Relaxed structures: Fm-3m PtSn2(111) on Fm-3m Ir(111)

1 cell of PtSn2(111) on 3 of Ir(111), with [1-10] along [1-21]; the film is strained by +2.8% and +2.8% in the plane and −3.2% along its normal. The learned potential PET-MAD placed the film on the substrate, for up to three pairs of terminations. DFT then relaxed up to 6 Å on each side of the interface, with the rest of the substrate held and the rest of the film rigid, and the same atoms of each slab alone.

The interface (18 Ir, 4 Pt and 8 Sn atoms), relaxed in r2SCAN+rVV10:
30
Lattice="0 4.694 0 -4.0651 -2.347 0 0 0 40.32" pbc="T T F"
Ir -4.061 0.781 7.405
Ir -1.351 0.781 7.405
Ir -2.706 3.128 7.405
Ir -4.062 -0.784 9.57
Ir -2.707 1.563 9.57
Ir -1.352 3.91 9.57
Ir -2.71 0 11.771
Ir 0 0 11.771
Ir -1.355 2.347 11.771
Ir -2.709 -1.559 13.994
Ir -1.363 0.783 13.997
Ir -0.006 3.135 13.994
Ir -1.352 -0.779 16.212
Ir -2.713 1.566 16.209
Ir -0.002 1.563 16.162
Ir -4.02 -2.31 18.401
Ir -2.777 0.025 18.385
Ir -1.338 2.283 18.4
Sn -1.366 -0.776 20.539
Pt -0.007 1.576 21.148
Sn -2.707 1.581 22.108
Sn -0.009 1.548 23.93
Pt -2.709 1.552 24.864
Sn -1.352 3.905 25.7
Sn -2.705 1.556 27.595
Pt -1.35 3.904 28.452
Sn -4.062 -0.789 29.291
Sn -1.352 3.896 31.256
Pt -4.064 -0.8 31.971
Sn -2.714 1.546 33.02

The strained slab of Fm-3m PtSn2(111) alone (4 Pt and 8 Sn atoms), relaxed in r2SCAN+rVV10:
12
Lattice="0 4.694 0 -4.0651 -2.347 0 0 0 25.92" pbc="T T F"
Sn -1.308 -0.72 6.63
Pt -4.036 -0.752 7.659
Sn -2.679 1.599 8.34
Sn -0.004 1.541 10.304
Pt -2.709 1.55 11.143
Sn -1.35 3.905 12.013
Sn -2.703 1.556 13.908
Pt -1.348 3.905 14.765
Sn -4.061 -0.788 15.604
Sn -1.35 3.896 17.569
Pt -4.062 -0.8 18.284
Sn -2.712 1.546 19.332
